Relaxed crystal structures

NaLaS2 (I41/amd), relaxed in r2SCANh:
{"group": "I4_1/amd", "origin": 1, "cell": {"a": 5.793, "c": 12.165}, "sites": [["La", "4a", 0, 0, 0], ["Na", "4b", 0, 0, 0.5], ["S", "8e", 0, 0, 0.237]]}

LiScS2 (I41/amd), relaxed in r2SCANh:
{"group": "I4_1/amd", "origin": 1, "cell": {"a": 5.159, "c": 10.669}, "sites": [["Sc", "4a", 0, 0, 0], ["Li", "4b", 0, 0, 0.5], ["S", "8e", 0, 0, 0.2397]]}

LiYS2 (I41/amd), relaxed in r2SCANh:
{"group": "I4_1/amd", "origin": 1, "cell": {"a": 5.425, "c": 11.181}, "sites": [["Y", "4a", 0, 0, 0], ["Li", "4b", 0, 0, 0.5], ["S", "8e", 0, 0, 0.2435]]}

BaSrS2 (R-3m), relaxed in r2SCANh:
{"group": "R-3m", "cell": {"a": 4.4, "c": 21.615}, "sites": [["Ba", "3a", 0, 0, 0], ["Sr", "3b", 0, 0, 0.5], ["S", "6c", 0, 0, 0.2454]]}

BaSrS2 (P4/mmm), relaxed in r2SCANh:
{"group": "P4/mmm", "cell": {"a": 4.417, "c": 6.247}, "sites": [["Ba", "1a", 0, 0, 0], ["Sr", "1d", 0.5, 0.5, 0.5], ["S", "1c", 0.5, 0.5, 0], ["S", "1b", 0, 0, 0.5]]}

LiYS2 (Pmmn), relaxed in r2SCANh:
{"group": "Pmmn", "origin": 2, "cell": {"a": 3.908, "b": 5.411, "c": 7.818}, "sites": [["Y", "2a", 0.25, 0.25, 0.6483], ["Li", "2a", 0.25, 0.25, 0.0972], ["S", "2b", 0.25, 0.75, 0.1207], ["S", "2b", 0.25, 0.75, 0.6079]]}

LiLuS2 (I41/amd), relaxed in r2SCANh:
{"group": "I4_1/amd", "origin": 1, "cell": {"a": 5.318, "c": 10.993}, "sites": [["Lu", "4a", 0, 0, 0], ["Li", "4b", 0, 0, 0.5], ["S", "8e", 0, 0, 0.2423]]}

LiScS2 (Pmmn), relaxed in r2SCANh:
{"group": "Pmmn", "origin": 2, "cell": {"a": 3.685, "b": 5.163, "c": 7.573}, "sites": [["Sc", "2a", 0.25, 0.25, 0.6407], ["Li", "2a", 0.25, 0.25, 0.1042], ["S", "2b", 0.25, 0.75, 0.1351], ["S", "2b", 0.25, 0.75, 0.6077]]}
